Relaxed structures from a DFT study of O2 adsorbed on chlorinated monoclinic HfO2(-111), with 2.3 terminal Cl and 6.9 bridging Cl per nm²

They can include metastable forms and reference structures, such as a clean host or a free molecule. Learned potentials proposed many of the starting structures, and made any amorphous part.

A slab (Cl24Hf36O62, net moment 2 μB), relaxed in r2SCAN+rVV10 with the first 42 atoms held:
122
Lattice="11.8704 0 0 -4.9449 11.0328 0 0 0 28" pbc="T T F"
Cl 4.511 2.11 5
Cl -1.092 5.788 5.001
Cl 5.171 9.465 5
Cl -0.351 2.509 5.469
Cl 5.913 6.187 5.468
Cl 0.31 9.863 5.469
Cl 7.944 3.608 5.684
Cl 2.34 7.286 5.684
Cl -3.265 10.963 5.684
Cl 7.888 0.628 5.99
Cl 2.283 4.305 5.99
Cl -3.322 7.982 5.99
O 10.39 0.469 7.192
Hf 9.594 2.335 7.177
O 4.785 4.146 7.191
Hf 3.989 6.012 7.177
O -0.821 7.824 7.192
Hf -1.616 9.69 7.177
Hf 3.752 2.41 7.281
Hf -1.853 6.087 7.281
Hf 4.412 9.765 7.281
O 4.139 0.48 7.472
O -1.466 4.158 7.473
O 4.799 7.835 7.473
Hf 6.124 0.074 7.667
Hf 0.519 3.752 7.667
Hf 6.784 7.429 7.666
O 1.78 2.051 7.759
O 8.045 5.729 7.76
O 2.44 9.406 7.759
Hf 0.452 0.42 7.875
Hf 6.717 4.098 7.874
Hf 1.112 7.775 7.874
O 5.896 2.092 8.122
O 0.29 5.77 8.122
O 6.556 9.447 8.122
O -0.585 2.196 8.509
O 5.681 5.873 8.509
O 0.076 9.551 8.509
O 8.383 2.891 8.671
O 2.777 6.569 8.671
O -2.828 10.246 8.671
O 3.76 2.921 9.389
O -1.846 6.599 9.389
O 4.42 10.276 9.388
O 6.624 0.19 9.748
O 1.019 3.868 9.748
O 7.284 7.545 9.747
O 0.229 0.289 9.985
O 6.495 3.966 9.985
O 0.89 7.644 9.986
Hf 5.438 2.032 10.284
Hf -0.167 5.71 10.284
Hf 6.098 9.387 10.283
O 4.192 0.409 10.451
O -1.413 4.087 10.451
O 4.851 7.764 10.451
Hf -0.273 2.315 10.623
Hf 5.992 5.993 10.622
Hf 0.387 9.67 10.623
Hf 8.528 3.477 10.667
Hf 2.922 7.154 10.667
Hf -2.683 10.832 10.667
O 9.672 1.691 10.828
O 4.067 5.368 10.829
O -1.538 9.047 10.828
Hf 8.43 0.061 10.981
Hf 2.824 3.739 10.982
Hf -2.781 7.417 10.982
O 1.755 1.819 11.296
O 8.02 5.497 11.295
O 2.414 9.174 11.296
O 7.238 1.909 11.516
O 1.633 5.585 11.518
O -3.972 9.264 11.516
O 4.496 2.841 11.884
O -1.108 6.521 11.884
O 5.157 10.198 11.883
O -0.122 2.905 12.642
O 6.142 6.582 12.642
O 0.536 10.26 12.643
O 8.845 3.586 12.75
O 3.238 7.262 12.751
O -2.366 10.941 12.751
O 7.975 0.001 13.144
O 2.37 3.677 13.147
O -3.236 7.356 13.146
Hf 1.547 1.677 13.412
Hf 7.813 5.355 13.412
Hf 2.207 9.033 13.412
O 0.206 0.058 13.506
O 6.473 3.737 13.506
O 0.868 7.413 13.509
Hf 7.732 2.022 13.569
Hf 2.126 5.699 13.572
Hf -3.48 9.378 13.571
O 9.716 1.623 13.807
O 4.111 5.299 13.81
O -1.494 8.978 13.808
Hf 4.5 3.368 13.991
Hf -1.106 7.047 13.992
Hf 5.159 10.725 13.991
O 3.462 1.627 14.119
Hf -1.354 3.443 14.136
O -2.141 5.306 14.113
Hf 4.911 7.12 14.136
O 4.123 8.983 14.112
Hf -0.693 10.798 14.139
Cl 5.987 1.468 15.261
Cl 0.38 5.145 15.268
Cl 6.642 8.822 15.265
Cl 0.312 2.166 15.607
Cl 6.578 5.845 15.606
Cl 0.974 9.524 15.607
Cl 8.591 3.26 15.81
Cl 2.986 6.937 15.812
Cl -2.63 10.61 15.805
Cl 3.784 3.664 16.289
Cl -1.825 7.343 16.287
Cl 4.437 11.02 16.285
O 4.582 0.587 18.076
O 3.622 1.009 18.67

A slab (Cl24Hf36O62, net moment 2 μB), relaxed in r2SCAN+rVV10 with the first 42 atoms held:
122
Lattice="11.8704 0 0 -4.9449 11.0328 0 0 0 28" pbc="T T F"
Cl 4.511 2.11 5
Cl -1.092 5.788 5.001
Cl 5.171 9.465 5
Cl -0.351 2.509 5.469
Cl 5.913 6.187 5.468
Cl 0.31 9.863 5.469
Cl 7.944 3.608 5.684
Cl 2.34 7.286 5.684
Cl -3.265 10.963 5.684
Cl 7.888 0.628 5.99
Cl 2.283 4.305 5.99
Cl -3.322 7.982 5.99
O 10.39 0.469 7.192
Hf 9.594 2.335 7.177
O 4.785 4.146 7.191
Hf 3.989 6.012 7.177
O -0.821 7.824 7.192
Hf -1.616 9.69 7.177
Hf 3.752 2.41 7.281
Hf -1.853 6.087 7.281
Hf 4.412 9.765 7.281
O 4.139 0.48 7.472
O -1.466 4.158 7.473
O 4.799 7.835 7.473
Hf 6.124 0.074 7.667
Hf 0.519 3.752 7.667
Hf 6.784 7.429 7.666
O 1.78 2.051 7.759
O 8.045 5.729 7.76
O 2.44 9.406 7.759
Hf 0.452 0.42 7.875
Hf 6.717 4.098 7.874
Hf 1.112 7.775 7.874
O 5.896 2.092 8.122
O 0.29 5.77 8.122
O 6.556 9.447 8.122
O -0.585 2.196 8.509
O 5.681 5.873 8.509
O 0.076 9.551 8.509
O 8.383 2.891 8.671
O 2.777 6.569 8.671
O -2.828 10.246 8.671
O 3.76 2.921 9.388
O -1.846 6.598 9.388
O 4.42 10.276 9.389
O 6.624 0.19 9.748
O 1.019 3.868 9.747
O 7.284 7.545 9.748
O 0.229 0.289 9.986
O 6.495 3.966 9.985
O 0.889 7.644 9.985
Hf 5.438 2.033 10.284
Hf -0.167 5.71 10.284
Hf 6.098 9.387 10.284
O 4.192 0.409 10.451
O -1.414 4.087 10.451
O 4.852 7.764 10.451
Hf -0.273 2.315 10.622
Hf 5.992 5.993 10.623
Hf 0.387 9.67 10.623
Hf 8.527 3.477 10.667
Hf 2.922 7.155 10.667
Hf -2.682 10.832 10.667
O 9.672 1.691 10.829
O 4.067 5.369 10.828
O -1.538 9.047 10.829
Hf 8.429 0.061 10.982
Hf 2.824 3.739 10.981
Hf -2.781 7.417 10.981
O 1.755 1.82 11.295
O 8.019 5.497 11.296
O 2.415 9.175 11.296
O 7.238 1.908 11.518
O 1.633 5.586 11.516
O -3.972 9.264 11.516
O 4.497 2.843 11.884
O -1.109 6.521 11.883
O 5.157 10.197 11.884
O -0.123 2.905 12.642
O 6.141 6.583 12.643
O 0.538 10.26 12.643
O 8.844 3.585 12.751
O 3.239 7.263 12.751
O -2.365 10.942 12.75
O 7.976 0 13.146
O 2.37 3.678 13.146
O -3.235 7.356 13.145
Hf 1.547 1.678 13.412
Hf 7.812 5.355 13.412
Hf 2.207 9.032 13.412
O 0.208 0.059 13.506
O 6.473 3.735 13.509
O 0.866 7.413 13.506
Hf 7.731 2.022 13.572
Hf 2.125 5.7 13.571
Hf -3.478 9.378 13.569
O 9.716 1.622 13.809
O 4.111 5.3 13.809
O -1.494 8.978 13.808
Hf 4.499 3.37 13.992
Hf -1.107 7.047 13.991
Hf 5.16 10.723 13.991
O 3.464 1.629 14.114
Hf -1.354 3.443 14.136
O -2.142 5.306 14.113
Hf 4.912 7.12 14.139
O 4.123 8.983 14.118
Hf -0.693 10.799 14.137
Cl 5.985 1.468 15.268
Cl 0.377 5.144 15.265
Cl 6.648 8.824 15.26
Cl 0.313 2.167 15.606
Cl 6.579 5.847 15.607
Cl 0.973 9.522 15.607
Cl 8.591 3.26 15.811
Cl 2.974 6.934 15.804
Cl -2.62 10.615 15.81
Cl 3.781 3.667 16.288
Cl -1.827 7.342 16.286
Cl 4.444 11.019 16.288
O 5.255 7.94 18.07
O 4.291 8.333 18.677

A slab (Cl24Hf36O62, net moment 2 μB), relaxed in r2SCAN+rVV10 with the first 42 atoms held:
122
Lattice="11.8704 0 0 -4.9449 11.0328 0 0 0 28" pbc="T T F"
Cl 4.511 2.11 5
Cl -1.092 5.788 5.001
Cl 5.171 9.465 5
Cl -0.351 2.509 5.469
Cl 5.913 6.187 5.468
Cl 0.31 9.863 5.469
Cl 7.944 3.608 5.684
Cl 2.34 7.286 5.684
Cl -3.265 10.963 5.684
Cl 7.888 0.628 5.99
Cl 2.283 4.305 5.99
Cl -3.322 7.982 5.99
O 10.39 0.469 7.192
Hf 9.594 2.335 7.177
O 4.785 4.146 7.191
Hf 3.989 6.012 7.177
O -0.821 7.824 7.192
Hf -1.616 9.69 7.177
Hf 3.752 2.41 7.281
Hf -1.853 6.087 7.281
Hf 4.412 9.765 7.281
O 4.139 0.48 7.472
O -1.466 4.158 7.473
O 4.799 7.835 7.473
Hf 6.124 0.074 7.667
Hf 0.519 3.752 7.667
Hf 6.784 7.429 7.666
O 1.78 2.051 7.759
O 8.045 5.729 7.76
O 2.44 9.406 7.759
Hf 0.452 0.42 7.875
Hf 6.717 4.098 7.874
Hf 1.112 7.775 7.874
O 5.896 2.092 8.122
O 0.29 5.77 8.122
O 6.556 9.447 8.122
O -0.585 2.196 8.509
O 5.681 5.873 8.509
O 0.076 9.551 8.509
O 8.383 2.891 8.671
O 2.777 6.569 8.671
O -2.828 10.246 8.671
O 3.76 2.921 9.388
O -1.846 6.599 9.389
O 4.42 10.276 9.388
O 6.624 0.19 9.748
O 1.019 3.868 9.748
O 7.284 7.545 9.748
O 0.229 0.289 9.986
O 6.495 3.967 9.985
O 0.89 7.644 9.986
Hf 5.438 2.032 10.284
Hf -0.167 5.71 10.284
Hf 6.099 9.387 10.284
O 4.192 0.409 10.451
O -1.413 4.087 10.451
O 4.851 7.764 10.451
Hf -0.273 2.315 10.623
Hf 5.993 5.993 10.623
Hf 0.387 9.67 10.623
Hf 8.528 3.478 10.666
Hf 2.922 7.154 10.667
Hf -2.683 10.832 10.667
O 9.672 1.692 10.828
O 4.067 5.369 10.829
O -1.538 9.047 10.828
Hf 8.43 0.061 10.981
Hf 2.824 3.739 10.982
Hf -2.781 7.417 10.982
O 1.755 1.819 11.296
O 8.02 5.497 11.295
O 2.415 9.174 11.296
O 7.239 1.909 11.515
O 1.633 5.585 11.518
O -3.972 9.263 11.516
O 4.497 2.842 11.884
O -1.108 6.521 11.884
O 5.157 10.198 11.883
O -0.122 2.905 12.643
O 6.142 6.582 12.642
O 0.536 10.259 12.643
O 8.846 3.587 12.75
O 3.239 7.262 12.751
O -2.366 10.941 12.751
O 7.976 0.001 13.144
O 2.371 3.678 13.147
O -3.236 7.356 13.146
Hf 1.547 1.677 13.413
Hf 7.813 5.355 13.412
Hf 2.207 9.033 13.412
O 0.206 0.058 13.506
O 6.473 3.737 13.506
O 0.868 7.413 13.509
Hf 7.733 2.023 13.568
Hf 2.126 5.699 13.572
Hf -3.48 9.377 13.572
O 9.717 1.623 13.807
O 4.11 5.299 13.811
O -1.494 8.977 13.808
Hf 4.5 3.368 13.991
Hf -1.106 7.047 13.993
Hf 5.159 10.724 13.991
O 3.463 1.628 14.117
Hf -1.353 3.443 14.137
O -2.141 5.306 14.114
Hf 4.911 7.12 14.137
O 4.123 8.983 14.113
Hf -0.694 10.798 14.139
Cl 5.988 1.466 15.256
Cl 0.38 5.145 15.268
Cl 6.642 8.823 15.266
Cl 0.312 2.167 15.607
Cl 6.579 5.845 15.606
Cl 0.973 9.523 15.607
Cl 8.589 3.259 15.81
Cl 2.986 6.936 15.812
Cl -2.628 10.612 15.805
Cl 3.79 3.66 16.291
Cl -1.824 7.344 16.287
Cl 4.434 11.02 16.285
O 4.578 0.543 18.106
O 5.476 1.215 18.547

A slab (Cl24Hf36O62, net moment 2 μB), relaxed in r2SCAN+rVV10 with the first 42 atoms held:
122
Lattice="11.8704 0 0 -4.9449 11.0328 0 0 0 28" pbc="T T F"
Cl 4.511 2.11 5
Cl -1.092 5.788 5.001
Cl 5.171 9.465 5
Cl -0.351 2.509 5.469
Cl 5.913 6.187 5.468
Cl 0.31 9.863 5.469
Cl 7.944 3.608 5.684
Cl 2.34 7.286 5.684
Cl -3.265 10.963 5.684
Cl 7.888 0.628 5.99
Cl 2.283 4.305 5.99
Cl -3.322 7.982 5.99
O 10.39 0.469 7.192
Hf 9.594 2.335 7.177
O 4.785 4.146 7.191
Hf 3.989 6.012 7.177
O -0.821 7.824 7.192
Hf -1.616 9.69 7.177
Hf 3.752 2.41 7.281
Hf -1.853 6.087 7.281
Hf 4.412 9.765 7.281
O 4.139 0.48 7.472
O -1.466 4.158 7.473
O 4.799 7.835 7.473
Hf 6.124 0.074 7.667
Hf 0.519 3.752 7.667
Hf 6.784 7.429 7.666
O 1.78 2.051 7.759
O 8.045 5.729 7.76
O 2.44 9.406 7.759
Hf 0.452 0.42 7.875
Hf 6.717 4.098 7.874
Hf 1.112 7.775 7.874
O 5.896 2.092 8.122
O 0.29 5.77 8.122
O 6.556 9.447 8.122
O -0.585 2.196 8.509
O 5.681 5.873 8.509
O 0.076 9.551 8.509
O 8.383 2.891 8.671
O 2.777 6.569 8.671
O -2.828 10.246 8.671
O 3.759 2.921 9.388
O -1.846 6.598 9.389
O 4.42 10.276 9.388
O 6.624 0.19 9.748
O 1.019 3.868 9.747
O 7.284 7.545 9.748
O 0.229 0.289 9.986
O 6.495 3.966 9.985
O 0.89 7.644 9.985
Hf 5.438 2.033 10.284
Hf -0.167 5.71 10.284
Hf 6.098 9.387 10.284
O 4.192 0.409 10.451
O -1.413 4.087 10.452
O 4.852 7.764 10.452
Hf -0.273 2.315 10.622
Hf 5.993 5.993 10.622
Hf 0.388 9.67 10.622
Hf 8.527 3.477 10.667
Hf 2.922 7.154 10.667
Hf -2.683 10.832 10.667
O 9.672 1.691 10.828
O 4.067 5.369 10.828
O -1.538 9.046 10.827
Hf 8.429 0.062 10.981
Hf 2.824 3.739 10.982
Hf -2.781 7.417 10.982
O 1.755 1.819 11.296
O 8.02 5.497 11.296
O 2.415 9.174 11.295
O 7.238 1.908 11.517
O 1.633 5.585 11.517
O -3.972 9.263 11.517
O 4.497 2.844 11.883
O -1.108 6.521 11.884
O 5.157 10.199 11.883
O -0.123 2.905 12.642
O 6.142 6.581 12.642
O 0.538 10.259 12.641
O 8.844 3.585 12.751
O 3.238 7.262 12.751
O -2.366 10.94 12.75
O 7.975 0 13.145
O 2.37 3.678 13.146
O -3.236 7.355 13.146
Hf 1.547 1.677 13.412
Hf 7.813 5.354 13.412
Hf 2.207 9.032 13.412
O 0.208 0.058 13.508
O 6.473 3.735 13.509
O 0.867 7.412 13.509
Hf 7.732 2.021 13.573
Hf 2.126 5.699 13.573
Hf -3.479 9.377 13.572
O 9.717 1.622 13.808
O 4.111 5.3 13.808
O -1.494 8.977 13.806
Hf 4.5 3.369 13.992
Hf -1.106 7.047 13.993
Hf 5.16 10.724 13.99
O 3.465 1.628 14.111
Hf -1.353 3.442 14.137
O -2.141 5.306 14.112
Hf 4.912 7.12 14.136
O 4.124 8.983 14.11
Hf -0.693 10.798 14.135
Cl 5.984 1.467 15.267
Cl 0.379 5.145 15.269
Cl 6.643 8.825 15.266
Cl 0.311 2.165 15.607
Cl 6.578 5.846 15.606
Cl 0.971 9.521 15.605
Cl 8.591 3.26 15.811
Cl 2.986 6.938 15.811
Cl -2.617 10.615 15.809
Cl 3.776 3.664 16.285
Cl -1.833 7.344 16.285
Cl 4.422 11.019 16.28
O 7.078 9.964 18.375
O 0.234 0.129 18.485

A slab (Cl24Hf36O62), relaxed in r2SCAN+rVV10 with the first 42 atoms held:
122
Lattice="11.8704 0 0 -4.9449 11.0328 0 0 0 28" pbc="T T F"
Cl 4.511 2.11 5
Cl -1.092 5.788 5.001
Cl 5.171 9.465 5
Cl -0.351 2.509 5.469
Cl 5.913 6.187 5.468
Cl 0.31 9.863 5.469
Cl 7.944 3.608 5.684
Cl 2.34 7.286 5.684
Cl -3.265 10.963 5.684
Cl 7.888 0.628 5.99
Cl 2.283 4.305 5.99
Cl -3.322 7.982 5.99
O 10.39 0.469 7.192
Hf 9.594 2.335 7.177
O 4.785 4.146 7.191
Hf 3.989 6.012 7.177
O -0.821 7.824 7.192
Hf -1.616 9.69 7.177
Hf 3.752 2.41 7.281
Hf -1.853 6.087 7.281
Hf 4.412 9.765 7.281
O 4.139 0.48 7.472
O -1.466 4.158 7.473
O 4.799 7.835 7.473
Hf 6.124 0.074 7.667
Hf 0.519 3.752 7.667
Hf 6.784 7.429 7.666
O 1.78 2.051 7.759
O 8.045 5.729 7.76
O 2.44 9.406 7.759
Hf 0.452 0.42 7.875
Hf 6.717 4.098 7.874
Hf 1.112 7.775 7.874
O 5.896 2.092 8.122
O 0.29 5.77 8.122
O 6.556 9.447 8.122
O -0.585 2.196 8.509
O 5.681 5.873 8.509
O 0.076 9.551 8.509
O 8.383 2.891 8.671
O 2.777 6.569 8.671
O -2.828 10.246 8.671
O 3.762 2.922 9.388
O -1.846 6.602 9.386
O 4.42 10.279 9.395
O 1.016 3.866 9.745
O 7.288 7.548 9.747
O 6.626 0.19 9.75
O 0.229 0.29 9.987
O 6.496 3.966 9.986
O 0.888 7.651 9.983
Hf 5.439 2.034 10.287
Hf -0.168 5.712 10.28
Hf 6.101 9.387 10.284
O -1.416 4.087 10.449
O 4.859 7.764 10.43
O 4.194 0.411 10.455
Hf -0.275 2.316 10.622
Hf 5.992 5.994 10.623
Hf 0.391 9.672 10.631
Hf 8.527 3.476 10.668
Hf 2.924 7.171 10.656
Hf -2.68 10.834 10.666
O 9.672 1.688 10.835
O 4.07 5.37 10.843
O -1.537 9.049 10.833
Hf 8.426 0.054 10.991
Hf 2.825 3.744 10.975
Hf -2.781 7.419 10.979
O 1.755 1.823 11.293
O 8.015 5.501 11.295
O 2.413 9.181 11.305
O 7.237 1.904 11.523
O 1.634 5.596 11.493
O -3.972 9.268 11.516
O 4.5 2.85 11.887
O -1.113 6.517 11.881
O 5.149 10.173 11.899
O -0.116 2.917 12.64
O 6.127 6.576 12.655
O 3.276 7.27 12.703
O 0.543 10.262 12.653
O 8.836 3.589 12.752
O -2.365 10.948 12.751
O 2.389 3.691 13.138
O -3.236 7.36 13.143
O 3.036 11.027 13.165
Hf 1.549 1.685 13.408
Hf 7.808 5.359 13.413
Hf 2.219 9.013 13.445
O 0.205 0.069 13.502
O 6.459 3.742 13.513
Hf 2.115 5.722 13.546
O 0.855 7.426 13.471
Hf 7.728 2.024 13.572
Hf -3.48 9.385 13.568
O 9.717 1.627 13.797
O -1.498 8.982 13.811
Hf 4.486 3.377 14.003
O 4.066 5.325 13.957
Hf -1.113 7.051 13.988
Hf 5.159 10.73 13.997
O 3.464 1.635 14.119
Hf -1.353 3.448 14.133
O -2.143 5.309 14.111
Hf 4.89 7.128 14.137
Hf -0.691 10.801 14.137
O 4.109 8.99 14.203
O 2.59 7.098 15.203
Cl 5.984 1.474 15.27
Cl 0.383 5.151 15.253
Cl 6.648 8.828 15.257
Cl 0.325 2.182 15.6
Cl 6.623 5.858 15.601
Cl 0.954 9.527 15.623
Cl 8.593 3.262 15.808
Cl -2.626 10.62 15.81
O 3.722 6.792 16.073
Cl 9.46 0.066 16.307
Cl 3.782 3.638 16.323
Cl -1.821 7.342 16.288
Cl 3.764 7.869 17.39

A slab (Cl24Hf36O62, net moment 2 μB), relaxed in r2SCAN+rVV10 with the first 42 atoms held:
122
Lattice="11.8704 0 0 -4.9449 11.0328 0 0 0 28" pbc="T T F"
Cl 4.51 2.11 5
Cl -1.09 5.79 5
Cl 5.17 9.46 5
Cl -0.35 2.51 5.47
Cl 5.91 6.19 5.47
Cl 0.31 9.86 5.47
Cl 7.94 3.61 5.68
Cl 2.34 7.29 5.68
Cl -3.26 10.96 5.68
Cl 7.89 0.63 5.99
Cl 2.28 4.3 5.99
Cl -3.32 7.98 5.99
O 10.39 0.47 7.19
Hf 9.59 2.34 7.18
O 4.78 4.15 7.19
Hf 3.99 6.01 7.18
O -0.82 7.82 7.19
Hf -1.62 9.69 7.18
Hf 3.75 2.41 7.28
Hf -1.85 6.09 7.28
Hf 4.41 9.76 7.28
O 4.14 0.48 7.47
O -1.47 4.16 7.47
O 4.8 7.84 7.47
Hf 6.12 0.07 7.67
Hf 0.52 3.75 7.67
Hf 6.78 7.43 7.67
O 1.78 2.05 7.76
O 8.04 5.73 7.76
O 2.44 9.41 7.76
Hf 0.45 0.42 7.88
Hf 6.72 4.1 7.87
Hf 1.11 7.78 7.87
O 5.9 2.09 8.12
O 0.29 5.77 8.12
O 6.56 9.45 8.12
O -0.58 2.2 8.51
O 5.68 5.87 8.51
O 0.08 9.55 8.51
O 8.38 2.89 8.67
O 2.78 6.57 8.67
O -2.83 10.25 8.67
O 3.761 2.921 9.388
O -1.846 6.6 9.388
O 4.42 10.275 9.389
O 1.02 3.869 9.75
O 7.283 7.546 9.749
O 6.623 0.189 9.751
O 0.228 0.29 9.989
O 6.496 3.967 9.985
O 0.89 7.645 9.984
Hf 5.44 2.033 10.282
Hf -0.166 5.712 10.283
Hf 6.098 9.388 10.285
O 4.192 0.409 10.451
O -1.413 4.088 10.451
O 4.852 7.764 10.451
Hf -0.273 2.317 10.624
Hf 5.993 5.992 10.623
Hf 0.388 9.67 10.625
Hf 8.527 3.478 10.667
Hf 2.922 7.155 10.666
Hf -2.682 10.833 10.669
O 9.672 1.692 10.827
O 4.067 5.369 10.828
O -1.538 9.047 10.827
Hf 8.43 0.062 10.982
Hf 2.826 3.739 10.982
Hf -2.781 7.417 10.982
O 1.755 1.82 11.296
O 8.021 5.497 11.296
O 2.415 9.174 11.297
O 7.239 1.909 11.517
O 1.633 5.587 11.517
O -3.972 9.264 11.518
O 4.498 2.844 11.883
O -1.107 6.523 11.883
O 5.158 10.199 11.884
O -0.122 2.905 12.643
O 6.144 6.582 12.642
O 0.538 10.26 12.643
O 8.844 3.585 12.751
O 3.24 7.263 12.751
O -2.366 10.941 12.752
O 7.975 0.001 13.146
O 2.371 3.678 13.146
O -3.235 7.356 13.146
Hf 1.548 1.678 13.413
Hf 7.813 5.355 13.413
Hf 2.208 9.033 13.413
O 0.208 0.058 13.51
O 6.473 3.736 13.509
O 0.869 7.414 13.509
Hf 7.732 2.022 13.572
Hf 2.127 5.7 13.572
Hf -3.478 9.377 13.573
O 9.716 1.623 13.808
O 4.112 5.3 13.807
O -1.494 8.978 13.808
Hf 4.5 3.369 13.992
Hf -1.105 7.047 13.99
Hf 5.16 10.725 13.993
O 3.465 1.628 14.113
Hf -1.353 3.443 14.137
O -2.14 5.306 14.11
Hf 4.912 7.121 14.136
O 4.125 8.984 14.112
Hf -0.693 10.798 14.138
Cl 5.985 1.468 15.268
Cl 0.379 5.148 15.266
Cl 6.645 8.823 15.268
Cl 0.314 2.169 15.607
Cl 6.577 5.844 15.606
Cl 0.972 9.521 15.608
Cl 8.592 3.261 15.811
Cl 2.989 6.939 15.81
Cl -2.619 10.616 15.812
Cl 3.774 3.667 16.285
Cl -1.841 7.342 16.281
Cl 4.437 11.02 16.286
O 0.801 6.335 18.372
O 0.901 7.529 18.499
